Relaxed structures: Fd-3m LaRu2(110) on Pmc21 AlGaN2(100) [wurtzite (11-20)]

2 cells of LaRu2(110) on 3 of AlGaN2(100), with [1-10] along [010]; the film is strained by +0.4% and −0.3% in the plane and +0.2% along its normal. The learned potential PET-MAD placed the film on the substrate, for up to three pairs of terminations. DFT then relaxed up to 6 Å on each side of the interface, with the rest of the substrate held and the rest of the film rigid, and the same atoms of each slab alone.

The interface (36 Al, 36 Ga, 20 La, 72 N and 40 Ru atoms), relaxed in r2SCAN+rVV10:
204
Lattice="0 5.4351 0 -15.2632 0 0 0 0 44.8" pbc="T T F"
N -12.029 1.844 6.7
N -6.941 1.844 6.7
N -1.853 1.844 6.7
N -14.574 3.591 6.7
N -9.486 3.591 6.7
N -4.398 3.591 6.7
Al -10.269 1.993 6.912
Al -5.181 1.993 6.912
Al -0.094 1.993 6.912
Al -12.814 3.441 6.915
Al -7.726 3.441 6.915
Al -2.639 3.441 6.915
Ga -12.71 0.9 8.217
Ga -7.622 0.9 8.217
Ga -2.534 0.9 8.217
Ga -15.253 4.534 8.218
Ga -10.166 4.534 8.218
Ga -5.078 4.534 8.218
N -14.666 0.937 8.268
N -9.578 0.937 8.268
N -4.49 0.937 8.268
N -12.123 4.497 8.27
N -7.035 4.497 8.27
N -1.947 4.497 8.27
N -12.069 1.841 9.834
N -6.981 1.841 9.834
N -1.893 1.841 9.834
N -14.613 3.593 9.834
N -9.526 3.593 9.834
N -4.438 3.593 9.834
Al -15.261 1.819 9.859
Al -10.173 1.819 9.859
Al -5.085 1.819 9.859
Al -12.718 3.615 9.86
Al -7.63 3.615 9.86
Al -2.542 3.615 9.86
N -14.675 0.94 11.412
Ga -12.716 0.913 11.408
N -9.587 0.94 11.412
Ga -7.629 0.913 11.408
N -4.5 0.94 11.412
Ga -2.541 0.913 11.408
Ga -15.26 4.521 11.408
N -12.131 4.494 11.412
Ga -10.172 4.521 11.408
N -7.043 4.494 11.412
Ga -5.084 4.521 11.408
N -1.956 4.494 11.412
Al -10.176 1.816 12.977
Al -5.088 1.816 12.977
Al 0 1.816 12.977
N -12.064 1.854 12.977
N -6.976 1.854 12.977
N -1.889 1.854 12.977
N -14.608 3.581 12.977
Al -12.72 3.619 12.977
N -9.52 3.581 12.977
Al -7.632 3.619 12.977
N -4.433 3.581 12.977
Al -2.544 3.619 12.977
N -14.683 0.944 14.548
Ga -12.722 0.915 14.548
N -9.595 0.944 14.548
Ga -7.634 0.915 14.548
N -4.507 0.944 14.548
Ga -2.546 0.915 14.548
N -12.139 4.491 14.548
Ga -10.178 4.52 14.548
N -7.051 4.491 14.548
Ga -5.09 4.52 14.548
N -1.963 4.491 14.548
Ga -0.002 4.52 14.548
Al -10.176 1.816 16.119
Al -5.088 1.816 16.119
Al 0 1.816 16.119
N -12.064 1.854 16.119
N -6.976 1.854 16.119
N -1.889 1.854 16.119
N -14.608 3.581 16.119
Al -12.72 3.619 16.119
N -9.52 3.581 16.119
Al -7.632 3.619 16.119
N -4.433 3.581 16.119
Al -2.544 3.619 16.119
N -14.683 0.944 17.689
Ga -12.722 0.915 17.689
N -9.595 0.944 17.689
Ga -7.634 0.915 17.689
N -4.507 0.944 17.689
Ga -2.546 0.915 17.689
N -12.139 4.491 17.689
Ga -10.178 4.52 17.689
N -7.051 4.491 17.689
Ga -5.09 4.52 17.689
N -1.963 4.491 17.689
Ga -0.002 4.52 17.689
Al -10.169 1.836 19.247
N -12.06 1.862 19.241
N -4.428 3.573 19.242
Al -2.538 3.599 19.247
Al -5.087 1.81 19.27
N -1.901 1.826 19.278
Al -0.011 1.804 19.258
N -6.978 1.864 19.267
N -14.61 3.571 19.268
Al -12.719 3.625 19.27
N -9.533 3.609 19.278
Al -7.642 3.631 19.258
N -14.683 0.912 20.807
Ga -12.733 0.924 20.784
N -9.576 0.984 20.809
N -12.148 4.511 20.85
N -7.052 4.523 20.807
Ga -5.102 4.511 20.784
N -1.944 4.451 20.809
Ga -7.623 0.948 20.859
N -4.516 0.924 20.851
Ga -2.553 0.862 20.856
Ga -15.255 4.487 20.859
Ga -10.185 4.573 20.856
N -12.041 1.904 22.316
Al -10.16 1.898 22.346
N -4.41 3.531 22.317
Al -2.529 3.537 22.346
N -1.882 1.772 22.439
Al -0.007 1.752 22.386
N -9.513 3.663 22.439
Al -7.638 3.683 22.387
Al -5.081 1.787 22.464
N -6.977 1.917 22.451
N -14.608 3.518 22.452
Al -12.713 3.648 22.464
N -14.611 0.736 23.828
Ga -12.706 0.879 23.756
Ga -5.076 4.556 23.757
N -6.98 4.699 23.829
N -9.667 1.064 23.898
N -2.036 4.371 23.899
N -4.413 0.93 24.027
N -12.044 4.505 24.025
Ga -2.438 0.79 24.084
Ga -7.747 1.073 24.085
Ga -0.116 4.363 24.084
Ga -10.069 4.644 24.084
Ru -14.41 2.132 25.356
Ru -6.784 3.304 25.361
La -10.625 2.108 25.906
La -2.995 3.324 25.907
La -5.354 0.592 26.331
La -12.986 4.839 26.328
Ru -1.062 1.075 26.424
Ru -8.696 4.361 26.425
Ru -8.085 1.42 26.683
Ru -0.456 4.012 26.679
Ru -13.858 2.287 27.729
Ru -6.22 3.136 27.735
Ru -2.618 0.247 28.005
Ru -10.252 5.184 28.01
Ru -12.043 1.313 29.02
Ru -4.402 4.12 29.027
Ru -4.383 1.566 29.105
Ru -12.009 3.863 29.105
La -9.128 2.691 29.204
La -1.497 2.731 29.202
La -7.155 0.114 29.277
La -14.788 5.301 29.276
Ru -10.096 0.014 30.54
Ru -13.878 2.653 30.549
Ru -2.461 5.395 30.535
Ru -6.244 2.751 30.551
Ru -8.144 1.362 31.908
Ru -0.512 1.362 31.908
La -11.04 2.697 31.933
La -3.408 2.697 31.933
Ru -8.165 4.073 31.924
Ru -0.534 4.073 31.924
La -12.947 5.413 31.933
La -5.315 5.413 31.933
Ru -13.881 2.706 33.166
Ru -6.25 2.706 33.166
Ru -10.037 5.425 33.212
Ru -2.405 5.425 33.212
La -9.136 2.707 34.543
La -1.504 2.707 34.543
La -14.792 5.429 34.578
La -7.161 5.429 34.578
Ru -12.037 1.343 34.743
Ru -4.406 1.343 34.743
Ru -12.026 4.088 34.745
Ru -4.395 4.088 34.745
Ru -10.192 5.425 35.835
Ru -2.56 5.425 35.835
Ru -13.774 2.714 35.925
Ru -6.142 2.714 35.925
Ru -8.317 1.222 37.186
Ru -0.685 1.222 37.186
Ru -8.319 4.206 37.184
Ru -0.687 4.206 37.184
La -10.74 2.715 37.539
La -3.108 2.715 37.539
La -13.165 0.001 37.636
La -5.533 0.001 37.636
Ru -14.33 2.711 38.256
Ru -6.698 2.711 38.256

The strained slab of Fd-3m LaRu2(110) alone (20 La and 40 Ru atoms), relaxed in r2SCAN+rVV10:
60
Lattice="0 5.4351 0 -15.2632 0 0 0 0 25.92" pbc="T T F"
Ru -14.603 2.712 6.644
Ru -6.989 2.735 6.645
La -5.702 0.008 7.322
La -10.925 2.7 7.297
La -3.292 2.724 7.295
La -13.327 5.424 7.315
Ru -8.488 1.23 7.78
Ru -0.852 1.216 7.783
Ru -8.496 4.227 7.782
Ru -0.85 4.213 7.785
Ru -2.877 0.006 8.848
Ru -13.92 2.709 8.937
Ru -6.29 2.723 8.928
Ru -10.508 5.415 8.859
Ru -12.322 1.291 10.108
Ru -4.689 1.298 10.103
Ru -12.32 4.143 10.11
Ru -4.682 4.143 10.104
La -9.466 2.704 10.394
La -1.827 2.714 10.395
La -15.155 5.43 10.427
La -7.517 5.426 10.426
Ru -6.524 2.704 11.65
Ru -14.148 2.71 11.665
Ru -10.486 5.417 11.652
Ru -2.873 5.424 11.66
Ru -8.488 1.37 13.03
Ru -0.857 1.37 13.03
Ru -8.509 4.081 13.047
Ru -0.878 4.081 13.047
La -11.384 2.705 13.055
La -3.752 2.705 13.055
La -13.291 5.421 13.055
La -5.66 5.421 13.055
Ru -14.225 2.714 14.289
Ru -6.594 2.714 14.289
Ru -10.381 5.434 14.334
Ru -2.749 5.434 14.334
La -15.136 0.002 15.701
La -7.505 0.002 15.701
La -9.48 2.715 15.665
La -1.848 2.715 15.665
Ru -12.381 1.351 15.865
Ru -4.75 1.351 15.865
Ru -12.37 4.097 15.867
Ru -4.739 4.097 15.867
Ru -14.118 2.722 17.048
Ru -6.486 2.722 17.048
Ru -10.536 5.434 16.958
Ru -2.904 5.434 16.958
Ru -8.661 1.23 18.308
Ru -1.03 1.23 18.308
Ru -8.663 4.214 18.307
Ru -1.031 4.214 18.307
La -11.084 2.723 18.661
La -3.452 2.723 18.661
La -13.509 0.009 18.759
La -5.877 0.009 18.759
Ru -14.674 2.719 19.379
Ru -7.042 2.719 19.379

The interface (36 Al, 36 Ga, 20 La, 72 N and 40 Ru atoms), relaxed in r2SCAN+rVV10:
204
Lattice="0 5.4351 0 -15.2632 0 0 0 0 44.8" pbc="T T F"
N -12.029 1.844 6.782
N -6.941 1.844 6.782
N -1.853 1.844 6.782
N -14.574 3.591 6.782
N -9.486 3.591 6.782
N -4.398 3.591 6.782
Al -10.269 1.993 6.994
Al -5.181 1.993 6.994
Al -0.094 1.993 6.994
Al -12.814 3.441 6.997
Al -7.726 3.441 6.997
Al -2.639 3.441 6.997
Ga -12.71 0.9 8.299
Ga -7.622 0.9 8.299
Ga -2.534 0.9 8.299
Ga -15.253 4.534 8.3
Ga -10.166 4.534 8.3
Ga -5.078 4.534 8.3
N -14.666 0.937 8.35
N -9.578 0.937 8.35
N -4.49 0.937 8.35
N -12.123 4.497 8.352
N -7.035 4.497 8.352
N -1.947 4.497 8.352
Al -15.261 1.819 9.941
N -12.069 1.841 9.916
Al -10.173 1.819 9.941
N -6.981 1.841 9.916
Al -5.085 1.819 9.941
N -1.893 1.841 9.916
N -14.613 3.593 9.916
Al -12.718 3.615 9.942
N -9.526 3.593 9.916
Al -7.63 3.615 9.942
N -4.438 3.593 9.916
Al -2.542 3.615 9.942
N -14.675 0.94 11.494
Ga -12.716 0.913 11.49
N -9.587 0.94 11.494
Ga -7.629 0.913 11.49
N -4.5 0.94 11.494
Ga -2.541 0.913 11.49
Ga -15.26 4.521 11.49
N -12.131 4.494 11.494
Ga -10.172 4.521 11.49
N -7.043 4.494 11.494
Ga -5.084 4.521 11.49
N -1.956 4.494 11.494
Al -10.176 1.816 13.059
Al -5.088 1.816 13.059
Al 0 1.816 13.059
N -12.064 1.854 13.059
N -6.976 1.854 13.059
N -1.889 1.854 13.059
N -14.608 3.581 13.059
Al -12.72 3.619 13.059
N -9.52 3.581 13.059
Al -7.632 3.619 13.059
N -4.433 3.581 13.059
Al -2.544 3.619 13.059
N -14.683 0.944 14.63
Ga -12.722 0.915 14.63
N -9.595 0.944 14.63
Ga -7.634 0.915 14.63
N -4.507 0.944 14.63
Ga -2.546 0.915 14.63
N -12.139 4.491 14.63
Ga -10.178 4.52 14.63
N -7.051 4.491 14.63
Ga -5.09 4.52 14.63
N -1.963 4.491 14.63
Ga -0.002 4.52 14.63
Al -10.176 1.816 16.201
Al -5.088 1.816 16.201
Al 0 1.816 16.201
N -12.064 1.854 16.201
N -6.976 1.854 16.201
N -1.889 1.854 16.201
N -14.608 3.581 16.201
Al -12.72 3.619 16.201
N -9.52 3.581 16.201
Al -7.632 3.619 16.201
N -4.433 3.581 16.201
Al -2.544 3.619 16.201
N -14.683 0.944 17.771
Ga -12.722 0.915 17.771
N -9.595 0.944 17.771
Ga -7.634 0.915 17.771
N -4.507 0.944 17.771
Ga -2.546 0.915 17.771
N -12.139 4.491 17.771
Ga -10.178 4.52 17.771
N -7.051 4.491 17.771
Ga -5.09 4.52 17.771
N -1.963 4.491 17.771
Ga -0.002 4.52 17.771
Al -15.262 1.804 19.339
Al -5.094 1.818 19.333
N -1.888 1.839 19.343
N -6.984 1.864 19.333
N -14.616 3.572 19.334
Al -12.726 3.617 19.334
N -9.52 3.596 19.343
Al -7.63 3.631 19.339
Al -10.174 1.827 19.351
N -12.066 1.851 19.351
N -4.434 3.584 19.351
Al -2.542 3.608 19.351
N -14.671 0.905 20.892
Ga -12.713 0.914 20.929
Ga -7.64 0.94 20.908
N -4.503 0.936 20.883
Ga -2.557 0.886 20.897
N -9.599 0.972 20.94
N -12.136 4.5 20.883
Ga -10.189 4.55 20.896
N -7.039 4.53 20.891
Ga -5.08 4.521 20.93
N -1.967 4.463 20.941
Ga -0.009 4.495 20.91
N -6.945 1.931 22.429
N -14.578 3.503 22.431
Al -5.069 1.809 22.458
N -1.88 1.817 22.46
Al -0.009 1.751 22.455
N -12.059 1.875 22.524
Al -10.164 1.853 22.543
Al -12.701 3.626 22.459
N -9.511 3.618 22.458
N -4.428 3.561 22.526
Al -2.532 3.583 22.544
Al -7.641 3.683 22.453
N -4.4 0.803 23.85
N -12.03 4.632 23.849
N -14.763 0.781 23.991
Ga -2.434 0.772 23.975
Ga -10.064 4.664 23.973
N -7.133 4.653 23.99
Ga -12.831 0.956 24.058
N -9.527 1.074 24.128
Ga -7.577 1.16 24.076
Ga -15.21 4.273 24.081
N -1.897 4.364 24.129
Ga -5.203 4.476 24.062
Ru -14.708 2.205 25.526
Ru -7.098 3.232 25.527
Ru -4.181 0.57 25.828
Ru -11.805 4.87 25.829
La -10.387 2.371 26.339
La -2.756 3.077 26.343
La -0.737 0.145 26.712
La -8.376 5.316 26.711
Ru -5.723 1.704 27.056
Ru -13.352 3.736 27.054
Ru -13.044 1.167 27.18
Ru -5.422 4.268 27.153
Ru -7.659 2.661 28.201
Ru -0.019 2.799 28.212
Ru -3.534 0 28.443
Ru -11.176 0.029 28.454
Ru -1.88 1.448 29.49
Ru -9.452 1.47 29.489
Ru -9.509 3.999 29.485
Ru -1.831 3.976 29.48
La -12.32 2.737 29.741
La -4.692 2.706 29.733
La -14.327 0.04 29.758
La -6.69 5.409 29.752
Ru -7.668 2.715 31.028
Ru -0.036 2.715 31.028
Ru -11.414 5.418 30.99
Ru -3.782 5.418 30.99
Ru -13.347 1.361 32.425
Ru -5.715 1.361 32.425
La -10.497 2.701 32.434
La -2.865 2.701 32.434
Ru -13.326 4.084 32.408
Ru -5.694 4.084 32.408
La -8.59 5.42 32.434
La -0.958 5.42 32.434
Ru -7.655 2.701 33.701
Ru -0.023 2.701 33.701
Ru -11.407 5.407 33.728
Ru -3.775 5.407 33.728
La -12.37 2.688 34.982
La -4.738 2.688 34.982
La -14.354 5.395 34.981
La -6.722 5.395 34.981
Ru -9.506 1.42 35.325
Ru -1.874 1.42 35.325
Ru -9.523 3.988 35.292
Ru -1.891 3.988 35.292
Ru -11.387 5.408 36.313
Ru -3.755 5.408 36.313
Ru -15.168 2.64 36.465
Ru -7.537 2.64 36.465
Ru -13.289 4.133 37.547
Ru -5.658 4.133 37.547
Ru -13.264 1.338 37.573
Ru -5.632 1.338 37.573
La -8.234 5.3 37.907
La -0.603 5.3 37.907
La -11.018 2.675 38.078
La -3.386 2.675 38.078

The strained slab of Fd-3m LaRu2(110) alone (20 La and 40 Ru atoms), relaxed in r2SCAN+rVV10:
60
Lattice="0 5.4351 0 -15.2632 0 0 0 0 25.6" pbc="T T F"
Ru -14.37 2.799 6.717
Ru -6.717 2.892 6.703
Ru -2.937 0.048 6.787
Ru -10.565 0.132 6.787
La -0.626 0.067 7.127
La -8.261 0.162 7.142
La -2.802 2.781 7.356
La -10.423 2.889 7.381
Ru -12.956 1.272 7.85
Ru -5.37 1.332 7.904
Ru -12.994 4.318 7.895
Ru -5.321 4.378 7.861
Ru -7.54 2.914 8.948
Ru -15.228 2.807 8.954
Ru -3.343 0.11 9.354
Ru -10.972 0.178 9.361
Ru -9.185 4.092 10.224
Ru -1.557 1.427 10.334
Ru -1.532 4.115 10.266
Ru -9.267 1.49 10.418
La -14.159 0.068 10.489
La -6.555 0.113 10.487
La -12.223 2.803 10.524
La -4.561 2.802 10.521
Ru -15.223 2.718 11.843
Ru -7.592 2.718 11.843
Ru -11.338 5.421 11.805
Ru -3.706 5.421 11.805
Ru -13.271 1.364 13.239
Ru -5.64 1.364 13.239
La -10.421 2.704 13.248
La -2.789 2.704 13.248
Ru -13.25 4.088 13.223
Ru -5.618 4.088 13.223
La -8.514 5.423 13.248
La -0.882 5.423 13.248
Ru -15.21 2.704 14.516
Ru -7.579 2.704 14.516
Ru -11.331 5.41 14.543
Ru -3.699 5.41 14.543
La -12.294 2.692 15.796
La -4.662 2.692 15.796
La -14.278 5.398 15.796
La -6.646 5.398 15.796
Ru -9.43 1.423 16.139
Ru -1.798 1.423 16.139
Ru -9.447 3.991 16.106
Ru -1.815 3.991 16.106
Ru -11.311 5.411 17.128
Ru -3.679 5.411 17.128
Ru -15.092 2.643 17.279
Ru -7.461 2.643 17.279
Ru -13.188 1.341 18.387
Ru -5.556 1.341 18.387
Ru -13.213 4.136 18.362
Ru -5.582 4.136 18.362
La -8.158 5.303 18.721
La -0.527 5.303 18.721
La -10.942 2.678 18.892
La -3.31 2.678 18.892

The interface (36 Al, 36 Ga, 20 La, 72 N and 40 Ru atoms), relaxed in r2SCAN+rVV10:
204
Lattice="0 5.4351 0 -15.2632 0 0 0 0 44.8" pbc="T T F"
N -14.648 0.947 6.718
N -9.56 0.947 6.718
N -4.472 0.947 6.718
N -12.105 4.485 6.718
N -7.017 4.485 6.718
N -1.93 4.485 6.718
Ga -12.839 0.736 6.897
Ga -7.752 0.736 6.897
Ga -2.664 0.736 6.897
Ga -10.296 4.695 6.897
Ga -5.208 4.695 6.897
Ga -0.12 4.695 6.897
Al -15.259 1.836 8.225
Al -10.171 1.836 8.225
Al -5.084 1.836 8.225
Al -12.718 3.597 8.224
Al -7.631 3.597 8.224
Al -2.543 3.597 8.224
N -12.06 1.845 8.25
N -6.972 1.845 8.25
N -1.884 1.845 8.25
N -14.607 3.588 8.251
N -9.519 3.588 8.251
N -4.431 3.588 8.251
N -14.685 0.953 9.827
N -9.597 0.953 9.827
N -4.509 0.953 9.827
N -12.142 4.481 9.826
N -7.054 4.481 9.826
N -1.966 4.481 9.826
Ga -12.723 0.906 9.851
Ga -7.635 0.906 9.851
Ga -2.547 0.906 9.851
Ga -10.18 4.528 9.851
Ga -5.092 4.528 9.851
Ga -0.004 4.528 9.851
N -12.069 1.85 11.4
Al -10.177 1.818 11.402
N -6.981 1.85 11.4
Al -5.09 1.818 11.402
N -1.894 1.85 11.4
Al -0.002 1.818 11.402
N -14.614 3.585 11.401
Al -12.722 3.617 11.402
N -9.526 3.585 11.401
Al -7.634 3.617 11.402
N -4.438 3.585 11.401
Al -2.546 3.617 11.402
N -14.683 0.944 12.97
Ga -12.722 0.915 12.97
N -9.595 0.944 12.97
Ga -7.634 0.915 12.97
N -4.507 0.944 12.97
Ga -2.546 0.915 12.97
N -12.139 4.491 12.97
Ga -10.178 4.52 12.97
N -7.051 4.491 12.97
Ga -5.09 4.52 12.97
N -1.963 4.491 12.97
Ga -0.002 4.52 12.97
Al -10.176 1.816 14.54
Al -5.088 1.816 14.54
Al 0 1.816 14.54
N -12.064 1.854 14.54
N -6.976 1.854 14.54
N -1.889 1.854 14.54
N -14.608 3.581 14.54
Al -12.72 3.619 14.54
N -9.52 3.581 14.54
Al -7.632 3.619 14.54
N -4.433 3.581 14.54
Al -2.544 3.619 14.54
N -14.683 0.944 16.111
Ga -12.722 0.915 16.111
N -9.595 0.944 16.111
Ga -7.634 0.915 16.111
N -4.507 0.944 16.111
Ga -2.546 0.915 16.111
N -12.139 4.491 16.111
Ga -10.178 4.52 16.111
N -7.051 4.491 16.111
Ga -5.09 4.52 16.111
N -1.963 4.491 16.111
Ga -0.002 4.52 16.111
Al -10.176 1.816 17.682
Al -5.088 1.816 17.682
Al 0 1.816 17.682
N -12.064 1.854 17.682
N -6.976 1.854 17.682
N -1.889 1.854 17.682
N -14.608 3.581 17.682
Al -12.72 3.619 17.682
N -9.52 3.581 17.682
Al -7.632 3.619 17.682
N -4.433 3.581 17.682
Al -2.544 3.619 17.682
N -14.671 0.93 19.227
Ga -12.714 0.894 19.239
N -7.039 4.505 19.226
Ga -5.082 4.54 19.239
N -9.589 0.925 19.254
Ga -7.631 0.92 19.262
Ga -2.553 0.93 19.252
N -4.511 0.965 19.267
N -12.143 4.47 19.267
Ga -10.185 4.506 19.252
N -1.957 4.511 19.254
Ga 0.001 4.515 19.262
N -12.053 1.803 20.81
Al -10.164 1.778 20.839
Al -0.004 1.81 20.765
N -6.987 1.861 20.85
Al -5.09 1.869 20.836
N -1.888 1.885 20.804
N -14.619 3.575 20.85
Al -12.722 3.566 20.836
N -9.52 3.55 20.804
Al -7.636 3.625 20.765
N -4.421 3.632 20.81
Al -2.532 3.657 20.839
N -14.651 0.895 22.295
N -7.019 4.54 22.294
Ga -12.702 0.82 22.351
N -9.599 0.874 22.431
N -4.487 1.036 22.422
Ga -2.55 0.984 22.393
N -12.12 4.399 22.422
Ga -10.182 4.451 22.393
Ga -5.07 4.616 22.351
N -1.967 4.561 22.431
Ga -7.635 0.926 22.471
Ga -0.003 4.51 22.471
Al 0 1.919 23.686
Al -7.632 3.517 23.686
N -12.162 1.678 23.945
N -1.819 2.059 23.851
N -9.451 3.376 23.852
N -4.53 3.757 23.945
Al -10.301 1.68 24.043
N -6.881 1.849 24.042
Al -5.007 1.986 23.999
Al -12.639 3.45 24
N -14.514 3.588 24.044
Al -2.668 3.756 24.043
Ru -1.658 0.596 25.35
Ru -9.287 4.842 25.348
La -13.215 0.57 25.964
La -5.582 4.864 25.963
Ru -3.582 1.615 26.405
La -7.925 2.165 26.368
La -0.293 3.268 26.372
Ru -11.214 3.82 26.404
Ru -10.638 1.281 26.657
Ru -3.004 4.154 26.659
Ru -1.115 0.379 27.738
Ru -8.747 5.048 27.734
Ru -5.165 2.46 27.916
Ru -12.796 2.973 27.917
Ru -6.968 4.001 29.05
Ru -6.949 1.189 29.099
Ru -14.589 1.428 29.054
Ru -14.586 4.244 29.105
La -11.709 0.006 29.192
La -4.083 5.417 29.193
La -9.767 2.611 29.264
La -2.137 2.805 29.264
Ru -1.189 0.01 30.525
Ru -12.728 2.653 30.522
Ru -5.101 2.756 30.529
Ru -8.818 5.395 30.525
Ru -10.766 1.356 31.908
Ru -3.135 1.356 31.908
La -7.916 2.695 31.916
La -0.285 2.695 31.916
Ru -10.745 4.079 31.891
Ru -3.113 4.079 31.891
La -13.641 5.414 31.917
La -6.009 5.414 31.917
Ru -12.638 2.708 33.195
Ru -5.006 2.708 33.195
Ru -8.851 5.423 33.15
Ru -1.219 5.423 33.15
La -11.737 5.424 34.526
La -4.105 5.424 34.526
La -9.762 2.711 34.562
La -2.13 2.711 34.562
Ru -14.627 1.371 34.728
Ru -6.996 1.371 34.728
Ru -14.638 4.061 34.727
Ru -7.007 4.061 34.727
Ru -12.793 2.708 35.819
Ru -5.161 2.708 35.819
Ru -8.743 5.432 35.909
Ru -1.111 5.432 35.909
Ru -10.92 1.488 37.168
Ru -3.288 1.488 37.168
Ru -10.918 3.94 37.169
Ru -3.286 3.94 37.169
La -13.341 5.432 37.523
La -5.709 5.432 37.523
La -8.134 2.718 37.62
La -0.502 2.718 37.62
Ru -9.299 5.428 38.24
Ru -1.667 5.428 38.24
